Relaxed structures: Pnma NdScO3(001) on Fd-3m Ge(110)

1 cell of NdScO3(001) on 2 of Ge(110), with [100] along [001]; the film is strained by +0.0% and −2.4% in the plane and +1.2% along its normal. The learned potential PET-MAD placed the film on the substrate, for up to three pairs of terminations. DFT then relaxed up to 6 Å on each side of the interface, with the rest of the substrate held and the rest of the film rigid, and the same atoms of each slab alone.

The interface (44 Ge, 4 H, 14 Nd, 42 O and 14 Sc atoms), relaxed in r2SCAN+rVV10:
118
Lattice="0 5.658 0 -8.0016 0 0 0 0 56" pbc="T T F"
H -7.991 1.942 7.045
H -3.99 1.942 7.045
H -6 5.136 7.041
H -1.999 5.136 7.041
Ge -7.998 2.852 8.287
Ge -3.997 2.852 8.287
Ge -5.997 4.229 8.286
Ge -1.997 4.229 8.286
Ge -5.998 0.001 10.258
Ge -1.997 0.001 10.258
Ge -7.998 1.418 10.258
Ge -3.997 1.418 10.258
Ge -8 2.829 12.26
Ge -3.999 2.829 12.26
Ge -5.999 4.246 12.26
Ge -1.998 4.246 12.26
Ge -6.001 0 14.261
Ge -2 0 14.261
Ge -4.001 1.415 14.261
Ge 0 1.415 14.261
Ge -4.001 2.829 16.261
Ge 0 2.829 16.261
Ge -6.001 4.244 16.261
Ge -2 4.244 16.261
Ge -6.001 0 18.262
Ge -2 0 18.262
Ge -4.001 1.415 18.262
Ge 0 1.415 18.262
Ge -4.001 2.829 20.262
Ge 0 2.829 20.262
Ge -6.001 4.244 20.262
Ge -2 4.244 20.262
Ge -6.001 0 22.262
Ge -2 0 22.262
Ge -4.001 1.415 22.262
Ge 0 1.415 22.262
Ge -7.997 2.827 24.273
Ge -4.005 2.828 24.272
Ge -6.001 4.246 24.255
Ge -2 4.24 24.265
Ge -7.99 1.384 26.265
Ge -4.011 1.382 26.262
Ge -6.001 5.595 26.291
Ge -1.999 5.648 26.267
Ge -3.935 2.938 28.174
Ge -0.065 2.942 28.178
Ge -6 4.389 28.44
Ge -2.002 4.476 28.407
O -3.797 1.993 29.843
O -0.203 1.995 29.847
Nd -6.002 1.046 30.594
Nd -1.997 0.764 30.926
O -6.002 3.307 31.127
Sc -7.992 3.692 31.133
Sc -4.008 3.697 31.116
O -1.999 3.964 31.551
O -7.644 5.59 31.871
O -4.353 5.594 31.865
O -7.86 2.779 32.902
O -4.14 2.788 32.881
O -1.998 1.02 33.203
Sc -3.993 0.897 33.748
Nd -6 3.951 33.71
Sc -0.006 0.883 33.774
Nd -2.001 3.424 33.908
O -5.995 0.67 34.288
O -0.418 4.875 34.939
O -3.565 4.924 34.97
O -3.586 2.052 35.426
O -0.44 1.962 35.486
O -5.999 3.494 36.002
Nd -2.014 0.61 36.536
Sc -7.982 3.679 36.599
Sc -3.98 3.679 36.601
Nd -5.951 1.092 36.667
O -1.966 3.859 37.198
O -7.53 5.401 37.716
O -4.381 5.306 37.778
O -4.378 2.477 38.244
O -7.526 2.569 38.303
O -1.965 1.026 38.823
Sc -7.983 0.851 39.421
Sc -3.983 0.851 39.421
Nd -5.949 3.922 39.355
Nd -2.011 3.438 39.485
O -6.001 0.666 40.019
O -0.432 4.788 40.533
O -3.584 4.881 40.595
O -0.44 1.962 41.127
O -3.586 2.052 41.067
O -5.999 3.494 41.642
Nd -2.014 0.61 42.176
Sc -7.982 3.679 42.239
Sc -3.98 3.679 42.241
Nd -5.951 1.092 42.307
O -1.966 3.859 42.838
O -4.381 5.306 43.418
O -7.53 5.401 43.356
O -7.522 2.548 43.926
O -4.419 2.492 43.894
O -1.966 1.021 44.535
Sc -7.973 0.871 45.086
Sc -3.956 0.861 45.106
Nd -1.963 3.452 45.136
Nd -5.959 3.876 45.091
O -5.965 0.623 45.655
O -3.612 4.786 46.206
O -0.287 4.772 46.169
O -3.636 2.088 46.741
O -0.299 2.081 46.743
O -5.966 3.497 47.824
Sc -3.886 3.902 47.95
Sc -0.043 3.898 47.93
Nd -5.97 0.992 47.962
Nd -1.969 1.017 48.148
O -1.964 3.39 48.552
O -7.892 0.043 48.826
O -4.049 0.049 48.839

The strained slab of Pnma NdScO3(001) alone (14 Nd, 42 O and 14 Sc atoms), relaxed in r2SCAN+rVV10:
70
Lattice="0 5.658 0 -8.0016 0 0 0 0 32" pbc="T T F"
O -3.903 1.603 6.692
O -0.076 1.611 6.705
O -5.998 3.947 6.886
Nd -5.992 0.593 7.291
Nd -1.989 0.628 7.539
Sc -4.087 3.417 7.544
Sc -7.911 3.421 7.563
O -1.996 3.866 7.738
O -4.375 5.244 8.732
O -7.613 5.256 8.728
O -7.652 2.597 9.334
O -4.389 2.579 9.296
O -2 1.081 9.75
Sc -4.018 0.83 10.345
Nd -6.003 3.941 10.309
Sc -7.984 0.822 10.369
Nd -2.005 3.429 10.384
O -5.997 0.622 10.959
O -0.481 4.804 11.503
O -3.504 4.856 11.537
O -3.586 2.033 12.006
O -0.44 1.943 12.066
O -5.999 3.474 12.581
Nd -2.014 0.59 13.116
Nd -5.951 1.073 13.246
Sc -7.982 3.66 13.178
Sc -3.98 3.66 13.181
O -1.966 3.84 13.777
O -7.53 5.382 14.295
O -4.381 5.287 14.357
O -4.378 2.458 14.824
O -7.526 2.55 14.882
O -1.965 1.007 15.402
Nd -5.949 3.902 15.934
Sc -7.983 0.832 16.001
Sc -3.983 0.832 16
Nd -2.011 3.418 16.064
O -6.001 0.646 16.599
O -0.432 4.768 17.112
O -3.584 4.862 17.175
O -3.586 2.033 17.646
O -0.44 1.943 17.706
O -5.999 3.474 18.221
Nd -2.014 0.59 18.756
Sc -7.982 3.66 18.819
Sc -3.98 3.66 18.821
Nd -5.951 1.073 18.887
O -1.966 3.84 19.418
O -7.53 5.382 19.936
O -4.381 5.287 19.997
O -7.522 2.528 20.505
O -4.419 2.472 20.474
O -1.966 1.001 21.114
Sc -3.956 0.842 21.685
Sc -7.973 0.852 21.665
Nd -1.963 3.432 21.716
Nd -5.959 3.857 21.671
O -5.965 0.603 22.235
O -0.287 4.753 22.749
O -3.612 4.766 22.785
O -3.636 2.069 23.32
O -0.299 2.062 23.323
O -5.966 3.477 24.403
Nd -5.97 0.972 24.541
Sc -3.886 3.882 24.529
Sc -0.043 3.879 24.51
Nd -1.969 0.997 24.727
O -1.964 3.371 25.131
O -7.892 0.023 25.406
O -4.049 0.029 25.419
